Relaxed point defects in Y8Si11 (Imm2)

Each is one defect in a periodic cell, named by the atoms that it adds and removes. Nearby atoms may have rearranged, and its site needn't be the most stable one. Unless it was free, the lattice is the bulk crystal's, which may come from another functional.

One interstitial C atom (CSi44Y32), relaxed in PBEsol with the lattice free:
77
Lattice="-12.5994 -7.5885 0 16.7997 -0.0008 0 18.8999 -3.7954 11.8519" pbc="T T T"
Y -4.203 -3.784 0.094
Y 0.001 -3.795 0.096
Y 4.205 -3.807 0.094
Y 8.401 -3.796 0.081
Si -6.296 -6.169 1.458
Si -2.105 -6.17 1.452
Si 2.109 -6.175 1.475
Si 6.3 -6.176 1.453
Si 2.107 -1.421 1.452
Si 6.298 -1.422 1.458
Si 10.502 -1.415 1.453
Si 14.693 -1.417 1.475
Si 2.101 -3.784 2.117
Si 6.305 -3.8 2.104
Si 10.497 -3.792 2.104
Si 14.701 -3.807 2.117
Y 4.211 -5.654 3.43
Y -0.011 -5.642 3.422
Y 8.411 -5.635 3.393
Y 12.595 -5.626 3.398
Y 4.207 -1.965 3.398
Y 8.391 -1.956 3.393
Y 12.591 -1.938 3.43
Y 16.813 -1.949 3.422
Si 2.101 -7.59 4.085
Si -2.13 -7.591 4.181
Si 6.332 -7.589 4.181
Si 10.501 -7.591 4.207
Si 6.306 -3.788 4.454
Si 10.496 -3.804 4.454
Si 14.698 -3.757 4.454
Si 18.903 -3.836 4.454
Si 10.5 -9.446 5.848
Si 6.356 -5.728 5.812
Si 10.502 -5.735 5.848
Si 14.646 -5.703 5.805
Si 10.446 -1.863 5.812
Si 18.956 -1.889 5.805
Si 2.101 -9.267 5.913
Si 18.901 -5.914 5.913
Y 4.356 -7.6 6.502
Y 8.416 -7.598 6.458
Y 12.586 -7.583 6.458
Y 16.646 -7.581 6.502
Y 20.988 -3.86 6.501
Y 8.401 -3.796 6.52
Y 16.801 -3.796 6.49
Y 12.614 -3.732 6.501
C 18.901 -7.591 7.035
Y 6.328 -9.501 8.793
Y 10.5 -9.492 8.795
Y 14.675 -9.487 8.798
Y 18.903 -9.359 8.758
Y 18.899 -5.823 8.758
Y 10.502 -5.689 8.795
Y 14.675 -5.68 8.793
Y 23.127 -5.694 8.798
Si 8.412 -7.598 9.398
Si 12.59 -7.583 9.398
Si 16.801 -3.796 9.421
Si 21.007 -3.824 9.43
Si 29.394 -3.769 9.43
Si 16.703 -7.585 9.494
Si 21.099 -7.597 9.494
Si 25.201 -3.797 9.459
Si 8.401 -9.481 10.912
Si 12.603 -9.461 10.922
Si 16.793 -9.478 10.93
Si 21.011 -9.494 10.933
Si 16.791 -5.688 10.933
Si 21.009 -5.703 10.93
Si 25.199 -5.721 10.922
Si 29.401 -5.701 10.912
Y 18.904 -11.369 11.823
Y 18.898 -3.813 11.823
Y 23.105 -3.794 11.838
Y 27.296 -3.799 11.838
